Relaxed structures: P21 HfZrO4(001) [ferroelectric hafnia (100)] on R-3m BaTiF6(10-10)

2 cells of HfZrO4(001) on 1 of BaTiF6(10-10), with [1-10] along [0001]; the film is strained by +2.9% and +0.5% in the plane and −0.9% along its normal. The learned potential PET-MAD placed the film on the substrate, for up to three pairs of terminations. DFT then relaxed up to 6 Å on each side of the interface, with the rest of the substrate held and the rest of the film rigid, and the same atoms of each slab alone.

The interface (9 Ba, 54 F, 16 Hf, 64 O, 9 Ti and 16 Zr atoms), relaxed in r2SCAN+rVV10:
168
Lattice="7.1765 0 0 0 7.3458 0 0 0 53.76" pbc="T T F"
F 4.718 0.002 6.516
F 7.165 1.252 7.172
F 0.005 6.113 7.173
Ti 6.004 0.004 7.842
Ba 2.388 0.004 8.125
F 4.875 1.337 8.66
F 7.14 3.68 8.683
F 4.883 6.009 8.661
F 2.309 2.408 9.213
F 2.312 4.944 9.215
F 7.057 0.005 9.44
Ti 1.176 3.676 10.036
Ba 4.8 3.675 10.095
F 2.444 0.002 10.761
F 0.134 2.379 10.876
F 0.132 4.972 10.876
F 4.696 1.285 11.485
F 2.383 3.676 11.492
F 4.697 6.062 11.485
Ba 7.161 0.002 12.177
Ti 3.585 0 12.258
F 4.849 3.673 12.867
F 2.457 1.294 12.987
F 2.457 6.052 12.987
F 7.111 2.379 13.614
F 7.111 4.967 13.614
F 4.719 0 13.734
Ba 2.392 3.673 14.361
Ti 5.981 3.673 14.361
F 0.065 0 14.988
F 4.849 2.379 15.108
F 4.849 4.967 15.108
F 2.327 1.294 15.735
F 2.327 6.052 15.735
F 7.111 3.673 15.855
Ti 1.196 0 16.482
Ba 4.784 0 16.482
F 2.457 3.673 17.108
F 0.065 1.294 17.229
F 0.065 6.052 17.229
F 4.719 2.379 17.855
F 4.719 4.967 17.855
F 2.327 0 17.976
Ba 0 3.673 18.602
Ti 3.588 3.673 18.602
F 4.849 0 19.229
F 2.457 2.379 19.349
F 2.457 4.967 19.349
F 7.111 1.294 19.976
F 7.111 6.052 19.976
F 4.719 3.673 20.096
Ti 5.997 0 20.704
Ba 2.431 7.335 20.77
F 0.032 3.719 21.386
F 4.877 1.283 21.5
F 4.918 6.067 21.546
F 0.036 0.041 22.137
F 2.147 2.286 22.109
F 2.374 4.915 22.076
Ba 4.719 3.625 22.919
Ti 1.178 3.722 22.877
F 0.165 5.082 23.606
F 7.069 2.566 23.661
F 2.713 7.164 23.746
F 2.352 3.522 24.268
F 4.653 1.164 24.406
F 4.96 5.908 24.599
Ba 0.202 0.223 24.74
Ti 3.778 7.122 25.345
F 2.237 5.852 25.685
F 2.428 0.945 26.145
F 5.496 0.767 26.614
O 3.957 2.992 26.962
O 0.189 6.351 26.983
O 0.379 2.603 27.089
O 4.002 6.326 27.072
Hf 1.982 6.306 27.833
Hf 2.212 2.609 27.948
Hf 5.669 2.643 27.881
Hf 5.763 6.448 28.166
O 2.481 0.713 28.711
O 6.011 4.46 28.705
O 2.146 4.571 28.838
O 5.809 0.966 29.138
O 3.922 2.714 29.493
O 0.41 6.413 29.487
O 0.815 2.556 29.8
O 4.331 6.243 29.805
Zr 0.376 4.521 30.388
Zr 3.921 0.897 30.465
Zr 0.285 0.798 30.721
Zr 3.915 4.438 30.675
O 2.22 0.233 31.332
O 5.834 3.873 31.293
O 2.031 4.381 31.676
O 5.588 0.693 31.763
O 3.8 2.525 32.038
O 0.206 6.176 32.029
O 0.463 2.057 32.472
O 4.052 5.73 32.472
Hf 5.659 2.604 33.025
Hf 2.071 6.277 33.025
Hf 2.18 2.731 33.346
Hf 5.768 6.404 33.346
O 2.698 0.697 33.882
O 6.287 4.37 33.882
O 5.836 0.956 34.365
O 2.248 4.629 34.365
O 4.038 2.791 34.572
O 0.45 6.464 34.572
O 0.93 2.544 35.07
O 4.519 6.217 35.07
Zr 3.963 0.905 35.619
Zr 0.375 4.578 35.619
Zr 0.276 0.787 35.931
Zr 3.865 4.46 35.931
O 2.255 0.197 36.499
O 5.844 3.87 36.499
O 5.591 0.701 36.993
O 2.003 4.374 36.993
O 3.792 2.53 37.188
O 0.204 6.203 37.188
O 0.464 2.058 37.671
O 4.053 5.731 37.671
Hf 5.66 2.605 38.225
Hf 2.071 6.278 38.225
Hf 2.181 2.732 38.546
Hf 5.769 6.404 38.546
O 2.699 0.697 39.081
O 6.287 4.37 39.081
O 5.837 0.957 39.565
O 2.248 4.63 39.565
O 4.039 2.792 39.772
O 0.45 6.465 39.772
O 0.931 2.545 40.27
O 4.519 6.218 40.27
Zr 3.964 0.906 40.819
Zr 0.376 4.579 40.819
Zr 0.277 0.787 41.13
Zr 3.865 4.46 41.13
O 2.256 0.198 41.699
O 5.845 3.871 41.699
O 5.608 0.7 42.129
O 2.019 4.373 42.129
O 3.807 2.533 42.481
O 0.219 6.206 42.481
O 0.451 2.131 42.848
O 4.039 5.804 42.848
Hf 5.692 2.608 43.457
Hf 2.103 6.281 43.457
Hf 2.166 2.715 43.75
Hf 5.754 6.387 43.75
O 2.473 0.717 44.368
O 6.061 4.39 44.368
O 5.804 0.906 44.643
O 2.216 4.579 44.643
O 3.958 2.711 45.215
O 0.37 6.384 45.215
O 0.696 2.617 45.452
O 4.284 6.29 45.452
Zr 3.984 0.827 46.157
Zr 0.395 4.5 46.157
Zr 0.318 0.819 46.256
Zr 3.906 4.492 46.256
O 2.203 0.741 47.077
O 5.791 4.414 47.077
O 5.756 0.875 47.225
O 2.167 4.548 47.225

The strained slab of P21 HfZrO4(001) [ferroelectric hafnia (100)] alone (16 Hf, 64 O and 16 Zr atoms), relaxed in r2SCAN+rVV10:
96
Lattice="7.1765 0 0 0 7.3458 0 0 0 33.6" pbc="T T F"
O 3.846 2.722 6.662
O 0.259 6.395 6.663
O 0.32 2.606 6.859
O 3.909 6.279 6.859
Hf 5.588 2.68 7.601
Hf 2 6.353 7.601
Hf 2.106 2.675 7.75
Hf 5.695 6.348 7.75
O 2.37 0.777 8.438
O 5.959 4.45 8.438
O 5.714 0.92 8.626
O 2.126 4.593 8.626
O 3.941 2.741 9.218
O 0.352 6.414 9.218
O 0.744 2.585 9.543
O 4.332 6.258 9.543
Zr 3.945 0.896 10.148
Zr 0.356 4.569 10.148
Zr 0.32 0.791 10.404
Zr 3.908 4.464 10.404
O 2.234 0.236 11.035
O 5.822 3.909 11.035
O 5.615 0.721 11.415
O 2.026 4.394 11.415
O 3.803 2.519 11.759
O 0.215 6.192 11.759
O 0.472 2.066 12.19
O 4.06 5.739 12.19
Hf 5.667 2.613 12.744
Hf 2.079 6.285 12.744
Hf 2.188 2.739 13.065
Hf 5.776 6.412 13.065
O 2.706 0.705 13.601
O 6.295 4.378 13.601
O 5.844 0.965 14.084
O 2.256 4.638 14.084
O 4.046 2.8 14.291
O 0.458 6.473 14.291
O 0.939 2.553 14.789
O 4.527 6.225 14.789
Zr 3.972 0.914 15.338
Zr 0.383 4.587 15.338
Zr 0.285 0.795 15.649
Zr 3.873 4.468 15.649
O 2.264 0.206 16.218
O 5.852 3.878 16.218
O 5.599 0.71 16.711
O 2.011 4.383 16.711
O 3.8 2.539 16.907
O 0.212 6.211 16.907
O 0.472 2.067 17.39
O 4.061 5.74 17.39
Hf 5.668 2.613 17.943
Hf 2.079 6.286 17.943
Hf 2.189 2.74 18.264
Hf 5.777 6.413 18.264
O 2.707 0.706 18.8
O 6.295 4.379 18.8
O 5.845 0.966 19.283
O 2.257 4.639 19.283
O 4.047 2.801 19.49
O 0.459 6.474 19.49
O 0.939 2.553 19.988
O 4.528 6.226 19.988
Zr 3.972 0.915 20.538
Zr 0.384 4.588 20.538
Zr 0.285 0.796 20.849
Zr 3.874 4.469 20.849
O 2.264 0.206 21.417
O 5.853 3.879 21.417
O 5.616 0.709 21.848
O 2.028 4.382 21.848
O 3.815 2.542 22.2
O 0.227 6.215 22.2
O 0.459 2.139 22.566
O 4.047 5.812 22.566
Hf 5.7 2.617 23.176
Hf 2.112 6.29 23.176
Hf 2.174 2.723 23.469
Hf 5.763 6.396 23.469
O 2.481 0.726 24.086
O 6.069 4.399 24.086
O 5.812 0.915 24.361
O 2.224 4.588 24.361
O 3.966 2.72 24.933
O 0.378 6.393 24.933
O 0.704 2.626 25.171
O 4.292 6.298 25.171
Zr 3.992 0.836 25.876
Zr 0.404 4.509 25.876
Zr 0.326 0.828 25.974
Zr 3.914 4.5 25.974
O 2.211 0.75 26.796
O 5.799 4.423 26.796
O 5.764 0.884 26.943
O 2.176 4.557 26.943

The interface (9 Ba, 54 F, 16 Hf, 64 O, 9 Ti and 16 Zr atoms), relaxed in r2SCAN+rVV10:
168
Lattice="7.1765 0 0 0 7.3458 0 0 0 53.76" pbc="T T F"
F 4.718 0.002 6.505
F 7.165 1.252 7.162
F 0.005 6.113 7.162
Ti 6.004 0.004 7.831
Ba 2.388 0.004 8.114
F 4.875 1.337 8.649
F 4.883 6.009 8.65
F 7.14 3.68 8.672
F 2.309 2.408 9.202
F 2.312 4.944 9.204
F 7.057 0.005 9.429
Ti 1.176 3.676 10.025
Ba 4.8 3.675 10.085
F 2.444 0.002 10.75
F 0.134 2.379 10.865
F 0.132 4.972 10.865
F 4.696 1.285 11.474
F 2.383 3.676 11.481
F 4.697 6.062 11.474
Ti 3.585 0 12.248
Ba 7.161 0.002 12.166
F 4.849 3.673 12.857
F 2.457 1.294 12.977
F 2.457 6.052 12.977
F 7.111 2.379 13.603
F 7.111 4.967 13.603
F 4.719 0 13.724
Ba 2.392 3.673 14.35
Ti 5.981 3.673 14.35
F 0.065 0 14.977
F 4.849 2.379 15.097
F 4.849 4.967 15.097
F 2.327 1.294 15.724
F 2.327 6.052 15.724
F 7.111 3.673 15.844
Ti 1.196 0 16.471
Ba 4.784 0 16.471
F 2.457 3.673 17.098
F 0.065 1.294 17.218
F 0.065 6.052 17.218
F 4.719 2.379 17.845
F 4.719 4.967 17.845
F 2.327 0 17.965
Ba 0 3.673 18.591
Ti 3.588 3.673 18.591
F 4.849 0 19.218
F 2.457 2.379 19.338
F 2.457 4.967 19.338
F 7.111 1.294 19.965
F 7.111 6.052 19.965
F 4.719 3.673 20.085
Ti 5.996 0.004 20.688
Ba 2.419 7.316 20.756
F 0.064 3.671 21.384
F 4.903 1.279 21.521
F 4.904 6.076 21.533
F 2.319 4.891 22.019
F 0.051 7.344 22.108
F 2.243 2.257 22.176
Ti 1.205 3.659 22.886
Ba 4.766 3.679 22.945
F 7.167 2.422 23.632
F 0.051 4.933 23.644
F 2.364 6.952 23.917
F 2.397 3.706 24.264
F 4.536 1.251 24.398
F 4.728 5.983 24.492
Ba 7.042 0.036 24.709
Ti 3.605 7.267 25.343
F 2.364 1.238 25.914
F 2.838 5.781 26.388
F 6.46 1.892 26.516
O 4.673 0.05 26.823
O 4.647 3.908 26.917
O 1.258 3.494 27.133
O 0.671 7.018 27.079
Zr 1.048 1.563 27.847
Zr 4.825 2.219 27.892
Zr 1.214 5.225 27.971
Zr 4.654 5.584 28.03
O 3.023 1.532 28.56
O 6.503 5.19 28.691
O 6.49 2.019 29.093
O 2.911 5.664 29.104
O 4.602 3.76 29.473
O 1.094 0.254 29.559
O 4.893 7.204 29.706
O 1.249 3.789 29.796
Hf 2.946 0.3 30.393
Hf 6.471 3.954 30.448
Hf 6.59 0.395 30.735
Hf 2.981 4.087 30.766
O 3.437 2.054 31.276
O 7.004 5.735 31.302
O 6.648 2.299 31.729
O 3.065 5.986 31.722
O 4.835 4.121 32.02
O 1.238 0.441 32.057
O 5.315 0.218 32.475
O 1.726 3.891 32.475
Zr 4.76 2.252 33.025
Zr 1.171 5.925 33.025
Zr 1.073 2.133 33.336
Zr 4.661 5.806 33.336
O 3.052 1.544 33.905
O 6.64 5.216 33.905
O 6.387 2.048 34.398
O 2.799 5.721 34.398
O 1 0.204 34.594
O 4.588 3.877 34.594
O 1.26 3.405 35.077
O 4.849 7.078 35.077
Hf 2.868 0.279 35.63
Hf 6.456 3.951 35.63
Hf 6.565 0.405 35.951
Hf 2.977 4.078 35.951
O 3.495 2.044 36.487
O 7.083 5.717 36.487
O 6.633 2.304 36.97
O 3.045 5.977 36.97
O 1.247 0.466 37.177
O 4.835 4.139 37.177
O 5.316 0.218 37.675
O 1.727 3.891 37.675
Zr 4.76 2.253 38.224
Zr 1.172 5.926 38.224
Zr 1.073 2.134 38.535
Zr 4.662 5.807 38.535
O 3.052 1.544 39.104
O 6.641 5.217 39.104
O 6.388 2.049 39.598
O 2.8 5.721 39.598
O 1.001 0.204 39.793
O 4.589 3.877 39.793
O 1.261 3.405 40.276
O 4.849 7.078 40.276
Hf 2.868 0.279 40.83
Hf 6.457 3.952 40.83
Hf 6.566 0.406 41.151
Hf 2.978 4.079 41.151
O 3.496 2.045 41.686
O 7.084 5.718 41.686
O 6.648 2.29 42.114
O 3.06 5.963 42.114
O 1.237 0.445 42.471
O 4.825 4.118 42.471
O 5.277 0.237 42.862
O 1.689 3.91 42.862
Zr 4.765 2.206 43.459
Zr 1.177 5.879 43.459
Zr 1.081 2.155 43.727
Zr 4.669 5.828 43.727
O 3.021 1.72 44.36
O 6.61 5.392 44.36
O 6.442 2.171 44.673
O 2.853 5.844 44.673
O 1.032 0.332 45.265
O 4.62 4.005 45.265
O 4.804 0.048 45.47
O 1.216 3.721 45.47
Hf 2.926 0.345 46.156
Hf 6.515 4.018 46.156
Hf 6.518 0.444 46.355
Hf 2.929 4.117 46.355
O 3.002 2.163 47.042
O 6.59 5.836 47.042
O 6.465 2.248 47.227
O 2.876 5.921 47.227

The strained slab of P21 HfZrO4(001) [ferroelectric hafnia (100)] alone (16 Hf, 64 O and 16 Zr atoms), relaxed in r2SCAN+rVV10:
96
Lattice="7.1765 0 0 0 7.3458 0 0 0 33.6" pbc="T T F"
O 1.174 3.263 6.732
O 4.539 4.042 6.686
O 1.185 6.909 6.677
O 4.969 0.32 6.814
Zr 1.075 1.37 7.551
Zr 4.718 2.266 7.604
Zr 1.245 5.064 7.601
Zr 4.763 5.876 7.679
O 2.958 1.558 8.327
O 6.571 5.237 8.345
O 6.495 1.957 8.645
O 2.939 5.644 8.684
O 1.061 0.177 9.278
O 4.654 3.695 9.252
O 1.265 3.798 9.456
O 4.855 7.15 9.513
Hf 2.904 0.274 10.133
Hf 6.488 3.959 10.132
Hf 6.568 0.376 10.441
Hf 3.01 4.07 10.44
O 3.406 2.032 10.999
O 6.984 5.722 11.016
O 6.638 2.288 11.388
O 3.04 5.958 11.41
O 4.825 4.109 11.744
O 1.232 0.427 11.758
O 5.308 0.203 12.177
O 1.72 3.876 12.177
Zr 4.753 2.238 12.727
Zr 1.164 5.91 12.727
Zr 1.066 2.119 13.038
Zr 4.654 5.792 13.038
O 3.045 1.529 13.607
O 6.633 5.202 13.607
O 6.38 2.033 14.1
O 2.792 5.706 14.1
O 0.993 0.19 14.296
O 4.581 3.862 14.296
O 1.253 3.39 14.779
O 4.842 7.063 14.779
Hf 2.861 0.264 15.332
Hf 6.449 3.937 15.332
Hf 6.558 0.391 15.653
Hf 2.97 4.064 15.653
O 3.488 2.03 16.189
O 7.077 5.703 16.189
O 6.626 2.289 16.672
O 3.038 5.962 16.672
O 1.24 0.452 16.879
O 4.828 4.125 16.879
O 5.309 0.204 17.377
O 1.72 3.877 17.377
Zr 4.753 2.238 17.927
Zr 1.165 5.911 17.927
Zr 1.067 2.12 18.238
Zr 4.655 5.793 18.238
O 3.046 1.53 18.806
O 6.634 5.203 18.806
O 6.381 2.034 19.3
O 2.793 5.707 19.3
O 0.994 0.19 19.495
O 4.582 3.863 19.495
O 1.254 3.391 19.978
O 4.843 7.064 19.978
Hf 2.861 0.265 20.532
Hf 6.45 3.938 20.532
Hf 6.559 0.392 20.853
Hf 2.971 4.065 20.853
O 3.489 2.031 21.389
O 7.077 5.704 21.389
O 6.641 2.276 21.816
O 3.053 5.949 21.816
O 1.23 0.431 22.173
O 4.818 4.104 22.173
O 5.27 0.223 22.565
O 1.682 3.895 22.565
Zr 4.758 2.192 23.161
Zr 1.17 5.865 23.161
Zr 1.074 2.141 23.429
Zr 4.662 5.814 23.429
O 3.014 1.705 24.062
O 6.603 5.378 24.062
O 6.435 2.157 24.375
O 2.846 5.83 24.375
O 1.025 0.317 24.967
O 4.614 3.99 24.967
O 4.798 0.034 25.172
O 1.209 3.706 25.172
Hf 2.919 0.331 25.859
Hf 6.508 4.003 25.859
Hf 6.511 0.43 26.057
Hf 2.923 4.103 26.057
O 2.995 2.149 26.744
O 6.583 5.822 26.744
O 6.458 2.234 26.929
O 2.869 5.907 26.929
